Relaxed surfaces of CaB2O4 (Pbcn)

Miller indices refer to the conventional cell with roughly a = 11.6 Å, b = 4.3 Å, c = 6.1 Å. A slab's termination, or an adsorbate's site, needn't be the most stable one. Unless it was free, the lattice is the bulk crystal's, which may come from another functional.

A (310) slab (32 B, 16 Ca and 64 O atoms), relaxed in r2SCAN+rVV10:
112
Lattice="6.1023 0 0 0 17.2935 0 0 0 26.5643" pbc="T T F"
O 1.919 6.681 7.474
O 1.132 15.328 7.474
O 4.927 1.089 8.458
Ca 1.375 4.734 8.48
B 2.009 7.402 8.545
O 4.227 9.736 8.458
Ca 1.676 13.381 8.48
B 1.042 16.049 8.545
B 0.214 1.239 8.594
B 2.837 9.886 8.594
O 1.031 0.148 8.744
O 2.02 8.794 8.744
O 0.669 2.475 8.873
O 4.948 7.526 8.936
O 2.382 11.122 8.873
O 4.205 16.173 8.936
O 5.382 5.184 9.17
O 3.771 13.831 9.17
B 4.216 0.2 9.303
B 4.937 8.847 9.303
B 5.15 6.387 9.692
B 4.004 15.033 9.692
O 1.936 6.656 9.787
O 1.115 15.303 9.787
Ca 4.709 3.084 9.89
Ca 4.444 11.731 9.89
O 2.593 3.925 10.319
O 0.458 12.571 10.319
O 3.681 0.752 10.405
O 5.473 9.399 10.405
Ca 1.65 1.417 11.132
O 5.071 6.624 11.09
B 2.224 6.883 11.099
Ca 1.401 10.064 11.132
O 4.082 15.271 11.09
B 0.827 15.53 11.099
B 2.384 4.413 11.537
B 0.667 13.06 11.537
O 2.458 8.04 11.709
O 0.593 16.687 11.709
O 5.278 4.402 11.836
O 3.875 13.048 11.836
O 2.197 5.729 11.923
O 0.854 14.376 11.923
O 5.648 2.124 11.965
O 3.506 10.771 11.965
B 5.332 5.759 12.147
B 3.821 14.406 12.147
Ca 4.54 8.622 12.511
Ca 4.613 17.269 12.511
B 5.458 3.263 12.624
O 2.314 3.468 12.575
B 3.695 11.91 12.624
O 0.737 12.114 12.575
O 2.533 0.661 13.222
O 0.518 9.308 13.222
O 5.584 6.273 13.342
O 3.569 14.92 13.342
B 2.407 3.671 13.94
B 0.644 12.318 13.94
O 5.365 3.467 13.99
O 3.788 12.114 13.99
Ca 1.562 6.959 14.053
Ca 1.489 15.606 14.053
B 2.281 1.176 14.418
B 0.77 9.823 14.418
O 5.248 1.205 14.641
O 2.596 4.811 14.599
O 3.905 9.852 14.641
O 0.455 13.458 14.599
O 2.227 2.533 14.728
O 0.824 11.18 14.728
O 3.644 7.541 14.855
O 5.509 16.188 14.855
B 5.435 2.522 15.027
B 3.718 11.169 15.027
Ca 4.701 5.517 15.432
Ca 4.452 14.164 15.432
B 5.275 0.051 15.465
O 2.02 0.311 15.474
B 3.878 8.698 15.465
O 1.031 8.957 15.474
O 5.644 3.01 16.245
O 0.63 6.182 16.159
O 3.509 11.657 16.245
O 2.422 14.829 16.159
Ca 1.658 3.851 16.674
Ca 1.393 12.497 16.674
O 4.987 0.279 16.777
O 4.167 8.925 16.777
B 2.099 0.548 16.872
B 0.953 9.195 16.872
B 1.165 6.734 17.262
B 1.886 15.381 17.262
O 2.331 1.75 17.394
O 0.72 10.397 17.394
O 1.154 8.055 17.628
O 1.897 16.702 17.628
O 3.72 4.46 17.692
O 5.433 13.107 17.692
O 4.082 6.787 17.82
O 5.071 15.434 17.82
B 3.265 5.696 17.97
B 4.093 8.179 18.019
B 5.888 14.343 17.97
B 5.06 16.826 18.019
Ca 4.426 2.2 18.084
O 1.876 5.846 18.106
Ca 4.727 10.847 18.084
O 1.175 14.493 18.106
O 4.971 0.254 19.09
O 4.183 8.901 19.09

A (101) slab (16 B, 8 Ca and 32 O atoms), relaxed in r2SCAN+rVV10:
56
Lattice="4.2731 0 0 0 13.1136 0 0 0 25.8946" pbc="T T F"
O 1.555 7.95 7.51
B 2.889 8.246 7.773
O 3.324 9.479 7.913
O 3.685 7.087 7.959
B 0.78 7.153 8.29
O 1.176 3.724 8.633
Ca 3.125 4.958 8.94
Ca 3.298 11.23 9.095
B 0.759 2.685 9.306
O 1.194 6.384 9.315
O 3.642 2.544 9.506
B 2.888 1.436 9.827
O 1.508 1.661 9.922
O 3.328 0.205 10.088
O 1.061 11.062 10.132
B 1.458 9.924 10.722
O 2.838 9.794 10.874
O 3.123 5.013 11.23
O 0.701 8.874 11.182
B 3.594 8.737 11.368
Ca 1.17 6.39 11.563
Ca 0.962 12.983 11.555
B 3.563 4.015 11.974
O 3.16 7.664 11.993
O 0.675 3.913 12.167
B 1.427 2.843 12.622
O 2.814 3.051 12.65
O 3.279 12.538 12.844
O 0.994 1.66 13.051
O 1.459 11.147 13.244
B 2.846 11.356 13.273
O 3.598 10.285 13.728
O 1.114 6.534 13.902
B 0.71 10.183 13.921
Ca 3.311 1.215 14.34
Ca 3.103 7.808 14.332
B 0.679 5.462 14.526
O 3.572 5.324 14.713
O 1.15 9.185 14.664
O 1.435 4.404 15.021
B 2.815 4.274 15.172
O 0.945 0.879 15.807
O 3.212 3.136 15.763
O 2.765 12.537 15.973
B 1.385 12.762 16.067
O 0.631 11.654 16.389
O 3.079 7.814 16.58
B 3.514 11.513 16.588
Ca 0.975 2.968 16.799
Ca 1.149 9.24 16.954
O 3.098 10.474 17.261
B 3.493 7.045 17.604
O 0.588 7.111 17.935
O 0.949 4.719 17.982
B 1.384 5.952 18.121
O 2.718 6.248 18.385

A (010) slab (24 B, 12 Ca and 48 O atoms), relaxed in r2SCAN+rVV10:
84
Lattice="6.1023 0 0 0 11.6073 0 0 0 26.5211" pbc="T T F"
O 1.638 2.543 7.527
O 1.413 9.064 7.527
O 0.387 4.665 7.8
O 2.664 6.942 7.8
O 3.49 1.097 7.945
B 2.984 2.312 7.893
B 0.067 9.295 7.893
O 5.663 10.51 7.945
Ca 1.526 0 8.069
B 0.953 3.572 8.225
Ca 4.577 5.804 8.153
B 2.098 8.036 8.225
O 3.655 3.475 8.341
O 5.498 8.133 8.341
Ca 4.577 0 9.747
O 0.994 3.403 9.656
B 3.757 3.611 9.73
B 5.397 7.997 9.73
O 2.057 8.204 9.656
O 0.548 1.034 9.897
O 2.504 10.574 9.897
O 3.659 4.841 10.22
Ca 1.526 5.804 10.207
O 5.494 6.766 10.22
B 0.777 2.251 10.379
O 3.937 2.428 10.441
O 5.217 9.179 10.441
B 2.274 9.356 10.379
B 3.828 2.219 11.826
O 0.856 2.384 11.777
O 2.195 9.223 11.777
B 5.326 9.389 11.826
O 0.579 4.784 12.122
O 2.472 6.823 12.122
Ca 4.577 5.804 12.181
Ca 1.526 0 12.32
O 3.606 0.991 12.255
O 5.548 10.617 12.255
B 0.765 3.539 12.542
B 2.286 8.068 12.542
O 3.976 3.366 12.599
O 5.177 8.242 12.599
O 0.925 3.366 13.922
O 2.126 8.242 13.922
B 3.816 3.539 13.979
B 5.337 8.068 13.979
Ca 4.577 0 14.201
O 0.554 0.991 14.266
Ca 1.526 5.804 14.34
O 2.497 10.617 14.266
O 3.63 4.784 14.399
O 5.524 6.823 14.399
B 0.777 2.219 14.696
O 3.907 2.384 14.744
O 5.246 9.223 14.744
B 2.274 9.389 14.696
B 3.828 2.251 16.142
O 0.885 2.428 16.08
O 2.166 9.179 16.08
B 5.325 9.356 16.142
O 0.608 4.841 16.301
Ca 4.577 5.804 16.314
O 2.443 6.766 16.301
O 3.599 1.034 16.624
O 5.555 10.574 16.624
Ca 1.526 0 16.774
B 0.705 3.611 16.791
B 2.346 7.997 16.791
O 4.045 3.403 16.865
O 5.108 8.204 16.865
O 0.604 3.475 18.18
O 2.447 8.133 18.18
B 4.004 3.572 18.296
B 5.149 8.036 18.296
Ca 1.526 5.804 18.368
Ca 4.577 0 18.452
O 0.439 1.097 18.576
B 6.035 2.312 18.628
B 3.119 9.295 18.628
O 2.612 10.51 18.576
O 3.438 4.665 18.721
O 5.715 6.942 18.721
O 4.689 2.543 18.994
O 4.464 9.064 18.994

A (110) slab (24 B, 12 Ca and 48 O atoms), relaxed in r2SCAN+rVV10:
84
Lattice="6.1023 0 0 0 12.3688 0 0 0 25.9454" pbc="T T F"
O 4.863 2.516 7.745
O 4.291 8.701 7.745
O 0.469 4.172 7.765
O 2.582 10.357 7.765
B 0.106 2.924 7.948
B 2.945 9.108 7.948
Ca 4.576 5.049 8.22
Ca 4.578 11.233 8.22
O 2.582 5.908 8.364
O 0.47 12.093 8.364
O 0.975 2.077 8.624
O 2.076 8.262 8.624
B 4.082 2.294 8.889
B 5.071 8.479 8.889
B 0.815 0.776 9.058
B 2.236 6.96 9.058
O 3.856 0.953 9.181
O 5.298 7.137 9.181
O 3.666 3.318 9.629
O 5.488 9.503 9.629
Ca 1.573 4.276 9.97
Ca 1.478 10.46 9.97
B 3.741 0.354 10.446
O 1.102 0.556 10.428
B 5.412 6.539 10.446
O 1.949 6.74 10.428
O 5.532 5.217 10.455
O 3.621 11.402 10.455
O 3.895 1.206 11.53
B 0.837 1.374 11.504
O 0.555 2.67 11.495
O 5.258 7.39 11.53
B 2.214 7.559 11.504
O 2.496 8.854 11.495
Ca 4.586 3.618 11.916
Ca 4.567 9.802 11.916
O 2.493 4.569 12.21
O 0.559 10.753 12.21
O 0.917 0.74 12.755
O 2.134 6.924 12.755
B 3.809 0.888 12.898
B 5.344 7.073 12.898
B 2.293 5.576 13.047
B 0.758 11.76 13.047
O 5.185 5.724 13.19
O 3.968 11.908 13.19
O 3.61 1.895 13.735
O 5.544 8.079 13.735
Ca 1.516 2.846 14.03
Ca 1.535 9.03 14.03
B 5.265 5.09 14.441
O 2.207 5.258 14.415
B 3.889 11.274 14.441
O 0.844 11.443 14.415
O 5.547 3.794 14.45
O 3.606 9.979 14.45
O 0.57 1.246 15.49
O 5 5.908 15.518
B 2.361 6.109 15.499
O 2.481 7.431 15.49
O 4.153 12.093 15.518
B 0.69 12.294 15.499
Ca 4.529 2.188 15.976
Ca 4.624 8.372 15.976
O 2.437 3.146 16.317
O 0.615 9.33 16.317
O 2.247 5.511 16.764
O 0.804 11.696 16.764
B 5.287 5.688 16.887
B 3.866 11.872 16.887
B 2.02 4.17 17.057
B 1.031 10.354 17.057
O 5.127 4.386 17.321
O 4.026 10.571 17.321
O 3.521 0.555 17.582
O 5.633 6.74 17.582
Ca 1.527 1.415 17.725
Ca 1.525 7.6 17.725
B 5.996 3.54 17.997
B 3.157 9.724 17.997
O 5.633 2.292 18.18
O 1.24 3.947 18.2
O 3.52 8.476 18.18
O 1.812 10.132 18.2

A (210) slab (32 B, 16 Ca and 64 O atoms), relaxed in r2SCAN+rVV10:
112
Lattice="6.1023 0 0 0 14.4141 0 0 0 29.4644" pbc="T T F"
O 1.032 12.686 7.489
O 4.85 1.633 7.804
O 0.946 0.64 8.045
B 0.153 1.745 8.032
B 0.94 13.702 8.293
O 0.597 2.95 8.384
B 4.123 0.994 8.821
O 4.069 14.04 8.755
Ca 4.648 3.767 8.9
Ca 1.731 11.21 8.941
O 2.704 4.76 9.315
O 4.386 7.733 9.556
O 3.799 11.827 9.55
B 3.011 7.956 9.74
O 2.549 9.2 9.723
O 1.005 13.345 9.723
O 3.638 1.775 9.811
B 3.982 13.126 9.768
O 2.201 6.955 10.234
B 2.346 5.57 10.271
Ca 1.634 2.73 10.414
O 5.298 5.739 10.45
B 5.126 7.108 10.581
Ca 4.557 10.027 10.663
O 0.599 10.8 10.978
B 0.825 13.905 10.954
O 5.536 3.516 11.112
O 4.095 13.678 11.073
O 0.6 0.755 11.297
B 5.404 4.782 11.474
O 2.001 4.991 11.517
O 5.553 7.862 11.593
Ca 4.62 1.51 12.009
B 0.804 11.6 12.027
O 0.937 12.976 12.048
Ca 1.489 8.656 12.225
O 4 11.671 12.289
B 3.893 13.062 12.298
O 2.561 2.408 12.594
O 5.25 5.276 12.768
B 2.241 5.463 12.784
O 3.603 9.471 12.872
O 2.505 6.712 13.157
B 3.798 10.723 13.29
O 0.933 10.931 13.258
O 3.645 13.814 13.362
B 2.329 3.121 13.676
O 2.155 4.5 13.801
Ca 4.575 7.486 13.831
Ca 1.538 0.154 13.908
O 5.238 3.204 13.905
B 5.356 4.582 13.984
O 0.566 8.306 14.39
O 5.576 0.985 14.531
O 3.89 11.204 14.577
B 0.756 11.396 14.557
B 5.346 2.23 14.907
O 2.212 2.423 14.888
O 0.526 12.642 14.933
O 5.536 5.321 15.074
B 0.746 9.045 15.48
Ca 1.527 6.141 15.633
O 0.864 10.422 15.559
Ca 4.564 13.473 15.557
O 3.947 9.127 15.663
B 3.773 10.506 15.788
O 2.457 14.227 16.103
O 5.169 2.695 16.206
B 2.304 2.904 16.175
O 3.597 6.914 16.307
O 2.499 4.156 16.592
B 3.861 8.163 16.68
O 0.853 8.351 16.696
O 3.541 11.219 16.871
B 2.209 0.564 17.166
O 2.102 1.956 17.175
Ca 4.613 4.971 17.239
O 5.165 0.651 17.416
B 5.299 2.026 17.438
Ca 1.482 12.117 17.455
O 0.549 5.765 17.871
O 4.101 8.636 17.948
B 0.699 8.845 17.991
O 5.502 12.872 18.167
O 0.566 10.111 18.352
O 2.007 14.363 18.392
O 5.503 2.827 18.487
B 5.277 14.136 18.51
Ca 1.546 3.6 18.802
B 0.976 6.519 18.883
O 0.804 7.888 19.015
Ca 4.469 10.896 19.05
O 3.901 6.672 19.23
B 3.757 8.057 19.193
O 5.097 0.282 19.741
B 2.121 0.501 19.696
O 3.553 4.427 19.741
B 3.092 5.671 19.725
O 2.464 11.852 19.654
O 2.303 1.8 19.914
O 1.716 5.894 19.908
O 3.398 8.867 20.149
Ca 4.372 2.417 20.523
Ca 1.455 9.86 20.565
B 1.98 12.632 20.644
O 2.033 14.001 20.71
O 5.505 10.676 21.081
B 5.162 14.339 21.171
B 5.949 11.882 21.432
O 5.156 12.987 21.42
O 1.252 11.994 21.66
O 5.07 0.941 21.976

A (120) slab (40 B, 20 Ca and 80 O atoms), relaxed in r2SCAN+rVV10 with the first 54 atoms held:
140
Lattice="6.1023 0 0 0 23.6045 0 0 0 26.0697" pbc="T T F"
B 3.827 1.292 11.001
O 0.567 11.837 11.025
Ca 1.526 22.621 11.024
O 0.91 14.247 11.146
O 3.619 0.002 11.205
B 3.827 14.408 11.243
O 0.567 3.772 11.713
B 0.776 12.97 11.675
O 3.961 13.131 11.772
B 0.776 2.482 11.917
Ca 4.577 4.757 11.894
O 3.619 15.541 11.893
O 3.961 2.297 11.95
O 2.141 18.987 12.018
O 2.484 5.743 12.075
Ca 1.526 16.526 12.074
B 5.327 18.802 12.052
O 2.141 8.153 12.196
B 5.327 8.314 12.294
O 5.535 17.512 12.256
B 2.276 6.876 12.726
O 5.192 7.037 12.823
O 2.484 21.282 12.763
O 5.535 9.447 12.944
Ca 4.577 22.267 12.945
O 5.192 19.807 13.001
B 2.276 19.992 12.967
Ca 1.526 10.432 13.125
B 3.827 12.707 13.102
O 0.91 12.893 13.069
O 0.567 23.253 13.126
O 0.91 2.058 13.247
B 3.827 2.219 13.344
O 3.619 11.417 13.307
B 0.776 0.781 13.776
O 0.567 15.188 13.814
O 3.961 0.942 13.874
O 3.619 3.352 13.994
B 0.776 13.898 14.018
Ca 4.577 16.173 13.995
O 2.141 6.798 14.119
O 3.961 13.712 14.052
Ca 1.526 4.337 14.176
B 5.327 6.613 14.153
O 2.484 17.158 14.177
O 2.141 19.568 14.297
O 5.535 5.323 14.357
B 5.327 19.729 14.395
B 2.276 18.291 14.827
O 2.484 9.093 14.864
O 5.192 18.452 14.924
Ca 4.577 10.078 15.046
O 5.535 20.862 15.045
B 2.276 7.803 15.069
O 0.503 4.722 7.825
O 2.734 6.88 7.756
O 4.856 3.117 7.982
Ca 4.534 5.64 8.002
O 1.383 8.908 8.014
B 0.108 3.511 8.166
B 0.035 9.02 8.421
B 2.108 7.774 8.454
O 5.508 7.775 8.64
O 5.609 10.187 8.705
O 1.678 13.738 8.938
O 2.556 22.121 8.857
O 0.467 0.362 9.024
O 0.928 2.744 8.976
Ca 1.51 11.203 9.005
O 4.325 20.553 9.012
B 4.076 3.006 9.147
O 3.504 12.223 9.074
Ca 4.603 23.027 9.051
B 3.029 13.44 9.235
B 2.952 20.912 9.184
O 0.351 15.753 9.457
B 0.757 1.505 9.579
O 3.962 1.716 9.667
O 3.57 4.11 9.693
O 3.751 14.484 9.846
B 0.935 14.632 9.756
O 2.056 7.579 9.89
O 2.131 20.1 9.94
Ca 1.523 5.109 9.982
B 5.383 7.373 9.972
Ca 4.583 16.814 10.07
O 2.539 17.712 10.131
O 5.429 6.068 10.215
B 5.071 20.471 10.198
O 2.485 9.842 10.634
B 2.311 18.91 10.616
Ca 4.564 10.88 10.686
O 5.187 19.185 10.712
O 5.531 21.581 10.773
O 5.218 8.393 10.896
B 2.25 8.553 10.85
O 0.978 1.491 10.981
O 5.124 7.603 15.089
B 3.852 0.542 15.22
O 0.884 0.702 15.174
O 0.571 11.118 15.297
O 0.915 13.515 15.357
Ca 1.538 21.819 15.384
O 3.617 22.857 15.436
B 3.792 13.789 15.453
O 0.673 3.027 15.855
B 1.031 12.229 15.872
O 3.563 14.988 15.939
Ca 1.52 15.886 16
B 0.719 1.722 16.097
Ca 4.579 3.986 16.088
O 3.972 12.599 16.13
O 4.046 1.516 16.18
O 2.351 18.216 16.224
B 5.168 18.068 16.314
O 2.532 4.985 16.376
O 2.14 7.379 16.403
B 5.345 7.589 16.49
O 5.751 16.946 16.613
B 3.074 19.259 16.835
B 2.026 6.089 16.923
B 3.15 11.788 16.886
O 5.635 8.732 17.046
Ca 1.499 9.673 17.019
O 2.598 20.476 16.995
O 5.174 6.351 17.093
O 1.777 12.146 17.058
O 4.424 18.961 17.131
Ca 4.593 21.497 17.065
O 3.546 10.579 17.212
O 0.595 1.32 17.43
O 0.493 22.512 17.364
B 6.067 0.075 17.649
B 3.994 1.321 17.615
B 5.994 5.584 17.904
O 4.72 0.186 18.055
Ca 1.568 3.455 18.067
O 1.247 5.978 18.088
O 5.599 4.373 18.245
O 3.368 2.215 18.313

A (102) slab (32 B, 16 Ca and 64 O atoms), relaxed in r2SCAN+rVV10 with the first 34 atoms held:
112
Lattice="4.2731 0 0 0 24.0032 0 0 0 28.1674" pbc="T T F"
O 1.16 2.376 11.805
O 3.113 14.378 11.805
Ca 3.296 7.552 12.608
Ca 0.977 19.554 12.608
O 3.113 0.727 13.412
O 1.16 12.728 13.412
O 2.796 5.378 13.816
O 0.976 6.827 13.79
O 1.477 17.38 13.816
O 3.297 18.828 13.79
B 1.411 5.583 13.901
B 0.726 11.59 13.926
B 2.862 17.584 13.901
B 3.547 23.591 13.926
Ca 1.16 1.939 14.084
O 0.659 4.426 14.066
O 3.614 11.454 14.101
Ca 3.113 13.941 14.084
O 3.614 16.428 14.066
O 0.659 23.455 14.101
B 3.547 4.29 14.241
B 0.726 16.292 14.241
B 2.862 10.297 14.266
B 1.411 22.299 14.266
O 3.297 9.053 14.378
O 1.477 10.502 14.351
O 0.976 21.055 14.378
O 2.796 22.504 14.351
O 3.113 3.152 14.756
O 1.16 15.153 14.756
Ca 0.977 8.328 15.559
Ca 3.296 20.329 15.559
O 1.16 1.502 16.363
O 3.113 13.504 16.363
O 2.755 3.594 7.449
O 0.626 2.654 7.725
O 3.303 23.274 7.718
B 1.429 3.815 7.806
B 3.713 22.07 8.048
B 3.533 2.663 8.071
Ca 1.281 0.336 8.206
O 0.831 21.871 8.151
O 1.005 4.984 8.25
B 1.576 20.726 8.399
O 2.968 20.937 8.39
O 1.172 19.503 8.706
O 3.102 1.735 8.939
Ca 3.41 18.882 9.636
Ca 0.993 6.45 9.763
O 1.185 23.947 10.472
O 3.1 11.975 10.567
O 2.768 16.488 10.619
O 3.235 6.077 10.742
O 0.635 15.514 10.834
B 1.39 16.697 10.819
O 0.926 17.923 10.929
B 3.516 10.817 11.012
B 0.753 22.814 10.998
Ca 3.147 1.162 11.1
B 2.837 4.837 11.069
B 3.53 15.443 11.13
O 1.456 4.694 11.198
O 0.634 10.646 11.191
Ca 1.149 13.093 11.179
O 3.644 22.679 11.19
O 3.596 3.719 11.302
O 0.947 8.234 11.285
B 1.387 9.489 11.275
B 2.887 21.527 11.331
B 0.704 3.548 11.436
O 2.768 9.689 11.39
O 3.319 20.275 11.415
O 1.506 21.73 11.432
B 3.569 12.332 16.731
O 2.767 18.153 16.736
O 1.505 6.191 16.777
B 1.386 18.356 16.837
O 0.954 19.608 16.752
B 2.886 6.391 16.893
O 3.326 7.646 16.882
O 0.677 12.161 16.866
B 0.743 0.437 17.038
Ca 3.124 2.787 16.988
O 3.639 5.234 16.976
O 2.817 11.186 16.969
O 0.63 17.205 16.977
B 1.436 11.043 17.098
Ca 1.126 14.718 17.068
B 0.757 5.063 17.156
B 3.52 17.069 17.17
O 3.347 21.96 17.238
O 3.639 0.366 17.334
B 2.883 23.186 17.348
O 1.038 9.803 17.425
O 1.505 23.395 17.548
O 1.173 3.904 17.6
O 3.088 15.937 17.696
Ca 3.28 9.43 18.404
Ca 0.863 21.001 18.531
O 1.171 14.145 19.228
O 3.101 20.38 19.462
O 1.305 18.946 19.777
B 2.697 19.157 19.768
O 3.268 10.896 19.917
Ca 2.993 15.544 19.961
O 3.442 18.012 20.017
B 0.74 13.217 20.096
B 0.56 17.813 20.119
B 2.845 12.064 20.362
O 3.647 13.226 20.443
O 0.97 16.609 20.45
O 1.518 12.286 20.718
